Relaxed structures: R32 Ni3Se2(11-20) on R-3m LaSb5O12(10-14)

3 cells of Ni3Se2(11-20) on 1 of LaSb5O12(10-14), with [2-201] along [1-210]; the film is strained by +0.2% and −1.5% in the plane and +0.6% along its normal. The learned potential PET-MAD placed the film on the substrate, for up to three pairs of terminations. DFT then relaxed up to 6 Å on each side of the interface, with the rest of the substrate held and the rest of the film rigid, and the same atoms of each slab alone.

The interface (6 La, 36 Ni, 72 O, 30 Sb and 24 Se atoms), relaxed in r2SCAN+rVV10:
168
Lattice="7.285 0 0 0 10.0328 0 0 0 46.08" pbc="T T F"
O 6.77 6.853 6.663
Sb 1.395 6.345 6.946
O 0.045 0.133 7.564
Sb 0.007 2.056 7.632
O 6.149 7.578 7.748
O 1.693 7.929 7.997
O 1.347 5.138 8.535
O 1.456 2.24 8.938
O 5.78 2.18 8.894
O 5.606 5.07 8.933
Sb 0.101 8.704 8.861
La 3.761 3.837 9.143
O 3.626 1.197 9.897
Sb 7.187 5.265 10.042
O 5.926 9.453 10.033
O 0.037 7.252 10.247
O 1.364 9.505 10.17
Sb 5.441 1.246 10.632
Sb 1.82 1.316 10.671
O 3.579 5.37 11.037
Sb 3.642 7.369 11.037
O 4.994 3.119 11.221
O 2.269 3.16 11.223
O 7.256 1.448 11.383
La 0.008 8.916 12.349
O 5.054 0.375 12.368
O 2.187 0.461 12.426
Sb 3.637 3.921 12.419
O 5.095 7.429 12.369
O 2.218 7.477 12.397
O 0 6.421 13.369
O 2.272 4.724 13.572
O 5.013 4.724 13.572
Sb 3.642 0.519 13.776
O 3.642 2.501 13.775
Sb 1.821 6.568 14.117
Sb 5.464 6.568 14.117
O 0 0.602 14.46
Sb 0 2.583 14.459
O 1.371 8.411 14.662
O 5.914 8.411 14.662
O 3.642 6.715 14.866
O 1.438 2.691 15.818
O 5.847 2.691 15.818
La 3.642 4.196 15.836
Sb 0 9.213 15.836
O 1.438 5.702 15.855
O 5.847 5.702 15.855
O 3.642 1.678 16.807
O 1.371 10.014 17.011
O 5.914 10.014 17.011
Sb 0 5.809 17.214
O 0 7.791 17.213
Sb 1.821 1.825 17.556
Sb 5.464 1.825 17.556
O 3.642 5.891 17.898
Sb 3.642 7.873 17.897
O 2.272 3.668 18.101
O 5.013 3.668 18.101
O 0 1.972 18.304
O 2.204 0.959 19.294
O 5.081 0.959 19.294
Sb 3.642 4.47 19.275
O 2.204 7.98 19.256
O 5.081 7.98 19.256
La 0 9.486 19.275
O 0 6.968 20.245
O 2.272 5.271 20.449
O 5.013 5.271 20.449
Sb 3.642 1.066 20.652
O 3.642 3.048 20.651
Sb 1.821 7.114 20.994
Sb 5.464 7.114 20.994
O 0 1.149 21.337
Sb 0 3.13 21.335
O 1.371 8.958 21.539
O 5.914 8.958 21.539
O 3.642 7.261 21.743
O 5.815 3.222 22.688
O 1.398 3.291 22.724
O 1.453 6.221 22.718
Sb 0.01 9.765 22.695
La 3.636 4.748 22.757
O 5.83 6.274 22.757
O 3.564 2.219 23.735
O 5.905 0.529 23.815
O 1.354 0.577 23.875
Sb 0.03 6.337 24.051
O 0.121 8.33 24.085
Sb 5.394 2.359 24.435
Sb 1.732 2.426 24.465
O 4.872 4.207 24.961
O 2.167 4.238 25.066
O 7.182 2.525 25.196
O 3.409 6.498 25.234
Sb 3.947 8.404 25.179
La 0.034 10.004 26.029
O 5.051 1.194 26.065
O 2.001 1.607 26.243
O 5.586 8.118 26.27
Sb 3.529 4.887 26.37
O 2.991 9.229 26.706
Sb 3.546 1.131 27.345
O 3.864 3.242 27.412
Sb 6.674 6.77 27.393
O 5.092 5.479 27.486
O 2.295 5.591 27.764
O 0.085 8.899 28.041
Ni 5.13 3.908 28.749
Ni 2.946 6.897 28.97
Ni 0.578 0.144 29.253
Ni 1.659 4.825 29.521
Ni 6.423 8.184 29.604
Ni 4.094 1.519 29.726
Ni 1.689 2.298 29.749
Ni 6.579 5.732 29.747
Ni 4.074 9.03 29.731
Se 7.064 3.537 30.212
Se 3.507 3.674 30.413
Se 4.672 6.906 30.427
Se 1.127 7.003 30.44
Se 5.938 0.35 30.48
Se 2.328 0.19 30.578
Ni 0.555 5.202 31.847
Ni 5.353 8.62 31.912
Ni 2.925 1.958 31.958
Ni 6.555 3.179 32.577
Ni 6.579 0.672 32.703
Ni 4.17 4.034 32.653
Ni 4.135 6.533 32.675
Ni 1.725 7.35 32.681
Ni 1.698 9.87 32.746
Se 4.733 1.886 33.424
Se 1.104 2.029 33.425
Se 2.311 5.194 33.419
Se 6.03 5.327 33.384
Se 7.146 8.54 33.425
Se 3.57 8.678 33.435
Ni 0.51 0.262 34.888
Ni 5.367 3.606 34.888
Ni 2.938 6.95 34.888
Ni 4.135 1.52 35.649
Ni 1.74 2.348 35.648
Ni 1.706 4.865 35.649
Ni 6.596 5.692 35.648
Ni 6.563 8.209 35.649
Ni 4.168 9.036 35.648
Se 2.312 0.205 36.4
Se 5.989 0.318 36.398
Se 7.169 3.549 36.4
Se 3.561 3.663 36.398
Se 4.74 6.893 36.4
Se 1.133 7.007 36.398
Ni 2.941 1.933 37.882
Ni 0.512 5.278 37.882
Ni 5.369 8.622 37.882
Ni 6.6 0.69 38.638
Ni 6.566 3.176 38.644
Ni 4.172 4.034 38.638
Ni 4.138 6.52 38.644
Ni 1.744 7.378 38.638
Ni 1.71 9.865 38.644
Se 1.128 1.938 39.43
Se 4.754 1.929 39.43
Se 2.326 5.273 39.43
Se 5.985 5.282 39.43
Se 3.557 8.627 39.43
Se 7.182 8.617 39.43

The strained slab of R32 Ni3Se2(11-20) alone (36 Ni and 24 Se atoms), relaxed in r2SCAN+rVV10:
60
Lattice="7.285 0 0 0 10.0328 0 0 0 24" pbc="T T F"
Ni 0.498 0.288 6.888
Ni 5.355 3.634 6.888
Ni 2.926 6.978 6.888
Ni 4.112 1.559 7.451
Ni 1.743 2.36 7.451
Ni 1.684 4.903 7.451
Ni 6.599 5.704 7.451
Ni 6.54 8.248 7.451
Ni 4.171 9.049 7.451
Se 2.349 0.199 8.058
Se 5.934 0.375 8.059
Se 7.205 3.543 8.057
Se 3.505 3.719 8.059
Se 4.777 6.887 8.057
Se 1.077 7.063 8.059
Ni 2.926 1.957 9.641
Ni 0.498 5.301 9.641
Ni 5.355 8.645 9.641
Ni 6.584 0.703 10.328
Ni 6.555 3.209 10.328
Ni 4.155 4.048 10.328
Ni 4.127 6.553 10.328
Ni 1.727 7.392 10.328
Ni 1.698 9.898 10.328
Se 4.731 1.889 11.098
Se 1.121 2.023 11.098
Se 2.303 5.233 11.098
Se 5.978 5.367 11.098
Se 7.16 8.577 11.098
Se 3.55 8.711 11.098
Ni 0.499 0.282 12.561
Ni 5.355 3.627 12.561
Ni 2.927 6.971 12.561
Ni 4.123 1.541 13.322
Ni 1.728 2.368 13.321
Ni 1.695 4.886 13.322
Ni 6.585 5.713 13.321
Ni 6.551 8.23 13.322
Ni 4.157 9.057 13.321
Se 2.301 0.225 14.073
Se 5.978 0.339 14.071
Se 7.157 3.57 14.073
Se 3.549 3.683 14.071
Se 4.729 6.914 14.073
Se 1.121 7.028 14.071
Ni 2.929 1.954 15.555
Ni 0.501 5.299 15.555
Ni 5.358 8.643 15.555
Ni 6.589 0.71 16.311
Ni 6.555 3.197 16.317
Ni 4.161 4.055 16.311
Ni 4.126 6.541 16.317
Ni 1.732 7.399 16.311
Ni 1.698 9.885 16.317
Se 4.743 1.949 17.103
Se 1.117 1.959 17.103
Se 2.314 5.294 17.103
Se 5.974 5.303 17.103
Se 3.545 8.648 17.103
Se 7.171 8.638 17.103

The interface (6 La, 36 Ni, 72 O, 30 Sb and 24 Se atoms), relaxed in r2SCAN+rVV10:
168
Lattice="7.285 0 0 0 10.0328 0 0 0 48" pbc="T T F"
O 6.77 6.853 7.05
Sb 1.395 6.345 7.333
O 0.045 0.133 7.951
Sb 0.007 2.056 8.018
O 6.149 7.578 8.135
O 1.693 7.929 8.383
O 1.347 5.138 8.922
Sb 0.101 8.704 9.248
O 1.456 2.24 9.324
O 5.78 2.18 9.281
O 5.606 5.07 9.32
La 3.761 3.837 9.529
O 3.626 1.197 10.284
Sb 7.187 5.265 10.428
O 5.926 9.453 10.42
O 0.037 7.252 10.634
O 1.364 9.505 10.557
Sb 5.441 1.246 11.018
Sb 1.82 1.316 11.058
O 3.579 5.37 11.423
Sb 3.642 7.369 11.424
O 4.994 3.119 11.608
O 2.269 3.16 11.609
O 7.256 1.448 11.77
La 0.008 8.916 12.736
O 5.054 0.375 12.755
O 2.187 0.461 12.813
Sb 3.637 3.921 12.806
O 5.095 7.429 12.755
O 2.218 7.477 12.783
O 0 6.421 13.755
O 2.272 4.724 13.959
O 5.013 4.724 13.959
Sb 3.642 0.519 14.163
O 3.642 2.501 14.161
Sb 1.821 6.568 14.504
Sb 5.464 6.568 14.504
O 0 0.602 14.847
Sb 0 2.583 14.845
O 1.371 8.411 15.049
O 5.914 8.411 15.049
O 3.642 6.715 15.253
O 1.438 2.691 16.204
O 5.847 2.691 16.204
La 3.642 4.196 16.223
O 1.438 5.702 16.242
O 5.847 5.702 16.242
Sb 0 9.213 16.223
O 3.642 1.678 17.194
O 1.371 10.014 17.397
O 5.914 10.014 17.397
Sb 0 5.809 17.601
O 0 7.791 17.6
Sb 1.821 1.825 17.942
Sb 5.464 1.825 17.942
O 3.642 5.891 18.285
Sb 3.642 7.873 18.284
O 2.272 3.668 18.487
O 5.013 3.668 18.487
O 0 1.972 18.691
O 2.204 7.98 19.643
O 5.081 7.98 19.643
O 2.204 0.959 19.68
O 5.081 0.959 19.68
Sb 3.642 4.47 19.662
La 0 9.486 19.662
O 0 6.968 20.632
O 2.272 5.271 20.835
O 5.013 5.271 20.835
Sb 3.642 1.066 21.039
O 3.642 3.048 21.038
Sb 1.821 7.114 21.381
Sb 5.464 7.114 21.381
O 0 1.149 21.723
Sb 0 3.13 21.722
O 1.371 8.958 21.926
O 5.914 8.958 21.926
O 3.642 7.261 22.129
O 1.44 3.246 23.084
O 5.863 3.254 23.103
O 1.438 6.245 23.122
O 5.844 6.246 23.127
Sb 7.284 9.768 23.072
La 3.651 4.763 23.169
O 3.651 2.187 24.116
O 1.387 0.545 24.243
O 5.947 0.542 24.241
O 7.283 8.329 24.433
Sb 0.004 6.346 24.463
Sb 1.821 2.391 24.825
Sb 5.487 2.374 24.838
Sb 3.572 8.412 25.248
O 3.558 6.427 25.326
O 2.279 4.198 25.396
O 4.951 4.186 25.403
O 0.016 2.474 25.588
O 2.077 8.681 26.422
La 0.182 9.882 26.373
O 5.159 1.343 26.516
O 5.219 8.522 26.549
O 2.187 1.54 26.617
Sb 3.59 4.982 26.696
O 5.118 5.805 27.662
Sb 3.737 1.488 27.803
O 3.977 3.432 27.932
O 2.197 5.509 27.933
Sb 5.256 7.614 28.277
O 3.5 8.197 28.747
Ni 2.208 5.026 29.728
Ni 4.393 3.992 29.841
Ni 2.242 7.511 29.905
Ni 6.906 8.303 29.941
Ni 6.826 0.716 30.138
Ni 4.378 1.523 30.204
Se 6.284 2.866 30.647
Se 0.359 6.211 30.609
Se 1.467 9.63 30.604
Se 2.503 2.863 30.711
Se 3.974 6.112 30.765
Se 5.056 9.496 30.86
Ni 0.872 7.901 32.1
Ni 3.245 4.494 32.158
Ni 5.664 1.228 32.288
Ni 6.915 3.302 32.901
Ni 6.917 5.814 32.883
Ni 2.051 9.978 32.916
Ni 1.999 2.464 32.951
Ni 4.493 6.608 32.966
Ni 4.468 9.134 33.029
Se 0.211 1.133 33.712
Se 3.849 1.28 33.727
Se 5.074 4.473 33.695
Se 1.449 4.613 33.699
Se 2.619 7.825 33.69
Se 6.356 7.934 33.689
Ni 0.825 2.875 35.168
Ni 5.682 6.219 35.168
Ni 3.253 9.563 35.168
Ni 6.879 0.79 35.934
Ni 4.484 1.614 35.933
Ni 4.45 4.135 35.934
Ni 2.056 4.958 35.933
Ni 2.022 7.479 35.934
Ni 6.912 8.303 35.933
Se 2.626 2.809 36.673
Se 6.306 2.939 36.673
Se 0.198 6.153 36.673
Se 3.878 6.283 36.673
Se 5.055 9.497 36.673
Se 1.449 9.627 36.673
Ni 5.685 1.2 38.171
Ni 3.256 4.544 38.171
Ni 0.828 7.889 38.171
Ni 2.026 2.454 38.882
Ni 6.912 3.293 38.879
Ni 6.882 5.798 38.882
Ni 4.483 6.637 38.879
Ni 4.454 9.143 38.882
Ni 2.055 9.981 38.879
Se 0.203 1.136 39.699
Se 3.877 1.265 39.694
Se 5.06 4.481 39.699
Se 1.448 4.609 39.694
Se 2.632 7.825 39.699
Se 6.305 7.953 39.694
Ni 0.824 2.876 40.962
Ni 5.681 6.22 40.962
Ni 3.253 9.565 40.962

The strained slab of R32 Ni3Se2(11-20) alone (36 Ni and 24 Se atoms), relaxed in r2SCAN+rVV10:
60
Lattice="7.285 0 0 0 10.0328 0 0 0 24" pbc="T T F"
Ni 6.912 0.759 6.626
Ni 4.526 1.666 6.625
Ni 4.483 4.103 6.626
Ni 2.098 5.01 6.625
Ni 2.055 7.447 6.626
Ni 6.955 8.354 6.625
Se 2.606 2.832 7.024
Se 6.404 2.938 7.024
Se 0.177 6.176 7.024
Se 3.976 6.282 7.024
Se 5.034 9.52 7.024
Se 1.547 9.627 7.024
Ni 5.719 1.212 8.683
Ni 3.291 4.557 8.683
Ni 0.862 7.901 8.683
Ni 2.055 2.469 9.318
Ni 6.957 3.3 9.319
Ni 6.911 5.813 9.318
Ni 4.528 6.644 9.319
Ni 4.483 9.158 9.319
Ni 2.1 9.988 9.319
Se 0.251 1.137 10.117
Se 3.903 1.287 10.117
Se 5.108 4.482 10.117
Se 1.475 4.631 10.117
Se 2.679 7.826 10.117
Se 6.331 7.975 10.117
Ni 0.864 2.884 11.575
Ni 5.72 6.228 11.575
Ni 3.292 9.572 11.575
Ni 6.918 0.799 12.342
Ni 4.523 1.623 12.34
Ni 4.489 4.144 12.342
Ni 2.094 4.968 12.34
Ni 2.061 7.488 12.342
Ni 6.951 8.312 12.34
Se 2.665 2.818 13.08
Se 6.345 2.948 13.08
Se 0.237 6.162 13.08
Se 3.916 6.292 13.08
Se 5.094 9.506 13.08
Se 1.488 9.636 13.08
Ni 5.723 1.209 14.578
Ni 3.295 4.553 14.578
Ni 0.867 7.898 14.578
Ni 2.065 2.463 15.289
Ni 6.95 3.302 15.286
Ni 6.921 5.807 15.289
Ni 4.522 6.646 15.286
Ni 4.493 9.152 15.289
Ni 2.094 9.99 15.286
Se 0.242 1.145 16.106
Se 3.915 1.274 16.101
Se 5.099 4.489 16.106
Se 1.487 4.618 16.101
Se 2.67 7.834 16.106
Se 6.344 7.962 16.101
Ni 0.863 2.885 17.369
Ni 5.72 6.229 17.369
Ni 3.291 9.573 17.369
